Relaxed structures from a DFT study of these cases:
- V (Im-3m)
- pseudomorphic V on Hf(0001)

They can include metastable forms and reference structures, such as a clean host or a free molecule. Learned potentials proposed many of the starting structures, and made any amorphous part.

Whole layers (Hf8V, net moment 3.2 μB), relaxed in r2SCAN+rVV10 with the first 2 atoms held:
9
Lattice="3.1861 0 0 1.5931 2.7592 0 0 0 39.6" pbc="T T F"
Hf 0 0 2
Hf 3.186 1.839 4.513
Hf 0 0 7.074
Hf 3.186 1.839 9.574
Hf 0 0 12.085
Hf 3.186 1.839 14.621
Hf 4.779 2.759 17.086
Hf 3.185 1.839 19.711
V 4.779 2.759 21.766

Whole layers (Hf8V, net moment 3.3 μB), relaxed in r2SCAN+rVV10 with the first 2 atoms held:
9
Lattice="3.1861 0 0 1.5931 2.7592 0 0 0 39.6" pbc="T T F"
Hf 0 0 2
Hf 3.186 1.839 4.513
Hf 0 0 7.076
Hf 3.186 1.839 9.573
Hf 0 0 12.089
Hf 3.186 1.839 14.616
Hf 0 0 17.093
Hf 3.186 1.839 19.733
V 1.593 0.92 21.815

Whole layers (Hf8V, net moment 2.2 μB), relaxed in PBEsol with the first 2 atoms held:
9
Lattice="3.1596 0 0 1.5798 2.7363 0 0 0 39.2705" pbc="T T F"
Hf 0 0 1.983
Hf 3.16 1.824 4.475
Hf 0 0 7.014
Hf 3.16 1.824 9.504
Hf 0 0 12.002
Hf 3.16 1.824 14.515
Hf 0 0 16.971
Hf 3.16 1.824 19.575
V 0 0 21.59

Whole layers (Hf8V, net moment 2.3 μB), relaxed in rev-vdW-DF2 with the first 2 atoms held:
9
Lattice="3.1784 0 0 1.5892 2.7526 0 0 0 39.5042" pbc="T T F"
Hf 0 0 1.995
Hf 3.178 1.835 4.502
Hf 0 0 7.056
Hf 3.178 1.835 9.56
Hf 0 0 12.073
Hf 3.178 1.835 14.603
Hf 3.178 0 17.073
Hf 3.178 1.835 19.695
V 0 0 21.727

Whole layers (Hf8V, net moment 2.8 μB), relaxed in RPBE with the first 2 atoms held:
9
Lattice="3.2338 0 0 1.6169 2.8005 0 0 0 40.1928" pbc="T T F"
Hf 0 0 2.03
Hf 3.234 1.867 4.58
Hf 3.233 0 7.182
Hf 3.233 1.867 9.725
Hf 3.232 0.001 12.281
Hf 3.229 1.869 14.859
Hf 3.227 0.004 17.365
Hf 3.225 1.871 20.039
V 3.225 0.005 22.107

Whole layers (Hf8V2, net moment 0.2 μB), relaxed in r2SCAN+rVV10 with the first 2 atoms held:
10
Lattice="3.1861 0 0 1.5931 2.7592 0 0 0 39.6" pbc="T T F"
Hf 0 0 2
Hf 3.186 1.839 4.513
Hf 0 0 7.076
Hf 3.186 1.839 9.572
Hf 1.593 2.758 12.095
Hf 3.187 1.838 14.6
Hf 1.594 2.757 17.127
Hf 3.187 1.837 19.612
V 1.594 2.758 21.873
V 1.595 0.919 23.605

Whole layers (Hf8V2, net moment 0.1 μB), relaxed in r2SCAN+rVV10 with the first 2 atoms held:
10
Lattice="3.1861 0 0 1.5931 2.7592 0 0 0 39.6" pbc="T T F"
Hf 0 0 2
Hf 3.186 1.839 4.513
Hf 0 0 7.075
Hf 3.186 1.839 9.573
Hf 4.778 2.758 12.092
Hf 3.184 1.838 14.602
Hf 4.777 2.758 17.116
Hf 3.183 1.838 19.627
V 4.776 2.757 21.813
V 3.183 1.838 23.53

Whole layers (Hf8V2, net moment 1 μB), relaxed in PBEsol with the first 2 atoms held:
10
Lattice="3.1596 0 0 1.5798 2.7363 0 0 0 39.2705" pbc="T T F"
Hf 0 0 1.983
Hf 3.16 1.824 4.475
Hf 0 0 7.013
Hf 3.16 1.824 9.503
Hf 0 0 12.002
Hf 3.16 1.824 14.501
Hf 0 0 16.998
Hf 3.159 1.824 19.485
V 0 0 21.673
V 3.16 1.824 23.255

Whole layers (Hf8V2, net moment 1 μB), relaxed in rev-vdW-DF2 with the first 2 atoms held:
10
Lattice="3.1784 0 0 1.5892 2.7526 0 0 0 39.5042" pbc="T T F"
Hf 0 0 1.995
Hf 3.178 1.835 4.502
Hf 0 0 7.056
Hf 3.178 1.835 9.56
Hf 0 0 12.075
Hf 3.178 1.835 14.589
Hf 1.589 2.752 17.102
Hf 3.178 1.835 19.603
V 1.589 2.752 21.807
V 3.178 1.835 23.404

Whole layers (Hf8V2, net moment 0.5 μB), relaxed in RPBE with the first 2 atoms held:
10
Lattice="3.2338 0 0 1.6169 2.8005 0 0 0 40.1928" pbc="T T F"
Hf 0 0 2.03
Hf 3.234 1.867 4.58
Hf 0.001 0 7.182
Hf 3.235 1.867 9.724
Hf 0.002 0.001 12.286
Hf 3.236 1.868 14.84
Hf 0.003 0.001 17.397
Hf 3.239 1.869 19.943
V 0.005 0.002 22.182
V 3.239 1.869 23.843

Whole layers (Hf8V3, net moment 3.1 μB), relaxed in r2SCAN+rVV10 with the first 2 atoms held:
11
Lattice="3.1861 0 0 1.5931 2.7592 0 0 0 39.6" pbc="T T F"
Hf 0 0 2
Hf 3.186 1.839 4.513
Hf 0 0 7.074
Hf 3.186 1.839 9.573
Hf 3.186 0 12.087
Hf 3.185 1.839 14.611
Hf 4.778 2.759 17.097
Hf 3.185 1.839 19.663
V 4.778 2.759 21.776
V 3.185 1.839 23.582
V 4.778 2.759 25.305

Whole layers (Hf8V3, net moment 3.2 μB), relaxed in r2SCAN+rVV10 with the first 2 atoms held:
11
Lattice="3.1861 0 0 1.5931 2.7592 0 0 0 39.6" pbc="T T F"
Hf 0 0 2
Hf 3.186 1.839 4.513
Hf 0 0 7.075
Hf 3.187 1.84 9.573
Hf 0 0.001 12.088
Hf 3.187 1.841 14.611
Hf 0.001 0.001 17.098
Hf 3.187 1.841 19.666
V 0.001 0.002 21.767
V 3.187 1.841 23.628
V 1.594 0.922 25.378

Whole layers (Hf8V3, net moment 1.9 μB), relaxed in PBEsol with the first 2 atoms held:
11
Lattice="3.1596 0 0 1.5798 2.7363 0 0 0 39.2705" pbc="T T F"
Hf 0 0 1.983
Hf 3.16 1.824 4.475
Hf 0 0 7.014
Hf 3.16 1.824 9.503
Hf 0 0 12.002
Hf 3.16 1.824 14.508
Hf 0 0 16.982
Hf 3.16 1.824 19.531
V 0 0 21.634
V 3.16 1.824 23.334
V 0 0 24.964

Whole layers (Hf8V3, net moment 2 μB), relaxed in rev-vdW-DF2 with the first 2 atoms held:
11
Lattice="3.1784 0 0 1.5892 2.7526 0 0 0 39.5042" pbc="T T F"
Hf 0 0 1.995
Hf 3.178 1.835 4.502
Hf 0 0 7.056
Hf 3.178 1.835 9.561
Hf 0 0 12.074
Hf 3.178 1.835 14.596
Hf 0 0 17.084
Hf 3.178 1.835 19.649
V 0 0 21.764
V 3.178 1.835 23.479
V 0 0 25.124

Whole layers (Hf8V3, net moment 2.6 μB), relaxed in RPBE with the first 2 atoms held:
11
Lattice="3.2338 0 0 1.6169 2.8005 0 0 0 40.1928" pbc="T T F"
Hf 0 0 2.03
Hf 3.234 1.867 4.58
Hf 0 0 7.181
Hf 3.234 1.867 9.725
Hf 0 0 12.282
Hf 3.234 1.867 14.849
Hf 0.001 0 17.377
Hf 3.235 1.868 19.99
V 0.001 0.001 22.142
V 3.235 1.868 23.917
V 0.002 0.001 25.609

Whole layers (Hf8V, net moment 1.3 μB), relaxed in r2SCAN+rVV10 with the first 2 atoms held:
9
Lattice="3.1861 0 0 1.5931 2.7592 0 0 0 39.6" pbc="T T F"
Hf 0 0 2
Hf 3.186 1.839 4.513
Hf 0 0 7.077
Hf 3.186 1.839 9.569
Hf 0 0 12.096
Hf 3.186 1.839 14.591
Hf 4.778 2.759 17.137
V 3.185 1.839 19.306
Hf 4.778 2.759 21.357

Whole layers (Hf8V, net moment 2.9 μB), relaxed in r2SCAN+rVV10 with the first 2 atoms held:
9
Lattice="3.1861 0 0 1.5931 2.7592 0 0 0 39.6" pbc="T T F"
Hf 0 0 2
Hf 3.186 1.839 4.513
Hf 0 0 7.075
Hf 3.186 1.839 9.571
Hf 0 0 12.092
Hf 3.186 1.839 14.597
Hf 0 0 17.116
V 3.186 1.839 19.303
Hf 1.593 0.92 21.366

Whole layers (Hf8V, net moment 0.8 μB), relaxed in PBEsol with the first 2 atoms held:
9
Lattice="3.1596 0 0 1.5798 2.7363 0 0 0 39.2705" pbc="T T F"
Hf 0 0 1.983
Hf 3.16 1.824 4.475
Hf 0 0 7.015
Hf 3.16 1.824 9.502
Hf 0 0 12.005
Hf 3.159 1.824 14.491
Hf 3.159 0 17.007
V 3.159 1.824 19.161
Hf 0 0 21.163

Whole layers (Hf8V, net moment 0.8 μB), relaxed in rev-vdW-DF2 with the first 2 atoms held:
9
Lattice="3.1784 0 0 1.5892 2.7526 0 0 0 39.5042" pbc="T T F"
Hf 0 0 1.995
Hf 3.178 1.835 4.502
Hf 0 0 7.056
Hf 3.178 1.835 9.559
Hf 0 0 12.077
Hf 3.178 1.835 14.579
Hf 4.767 2.752 17.109
V 3.178 1.835 19.275
Hf 4.767 2.752 21.29

Whole layers (Hf8V, net moment 1.1 μB), relaxed in RPBE with the first 2 atoms held:
9
Lattice="3.2338 0 0 1.6169 2.8005 0 0 0 40.1928" pbc="T T F"
Hf 0 0 2.03
Hf 3.234 1.867 4.58
Hf 0.001 0.001 7.183
Hf 3.234 1.867 9.72
Hf 0 0 12.288
Hf 3.232 1.865 14.828
Hf 4.847 2.797 17.409
V 3.23 1.864 19.613
Hf 4.847 2.797 21.672
